Relaxed surfaces of PbTe (Fm-3m)

Miller indices refer to the conventional cell with roughly a = 6.5 Å. A slab's termination, or an adsorbate's site, needn't be the most stable one. Unless it was free, the lattice is the bulk crystal's, which may come from another functional.

A (111) slab (8 Pb and 8 Te atoms), relaxed in r2SCAN+rVV10:
16
Lattice="4.5902 0 0 0 7.9504 0 0 0 29.4115" pbc="T T F"
Pb 0 7.879 7.62
Te 2.295 1.318 9.048
Te 0 5.239 9.005
Pb 2.295 6.482 10.73
Pb 0 2.703 11.146
Te 2.295 3.972 12.843
Te 0 7.934 12.806
Pb 2.295 1.216 14.565
Pb 0 5.41 14.847
Te 0 2.653 16.569
Te 2.295 6.642 16.605
Pb 2.295 3.922 18.266
Pb 0 0.143 18.682
Te 2.295 1.386 20.407
Te 0 5.308 20.364
Pb 2.295 6.697 21.791

A (100) slab (7 Pb and 7 Te atoms), relaxed in r2SCAN+rVV10 with the first 2 atoms held:
14
Lattice="4.5902 0 0 0 4.5902 0 0 0 33.8945" pbc="T T F"
Te 0 0 16.947
Pb 2.295 2.295 16.947
Te 2.295 2.295 7.219
Pb 0 0 7.412
Pb 2.295 2.295 10.329
Te 0 0 10.46
Te 2.295 2.295 13.706
Pb 0 0 13.758
Pb 0 0 20.136
Te 2.295 2.295 20.189
Te 0 0 23.435
Pb 2.295 2.295 23.566
Pb 0 0 26.482
Te 2.295 2.295 26.676
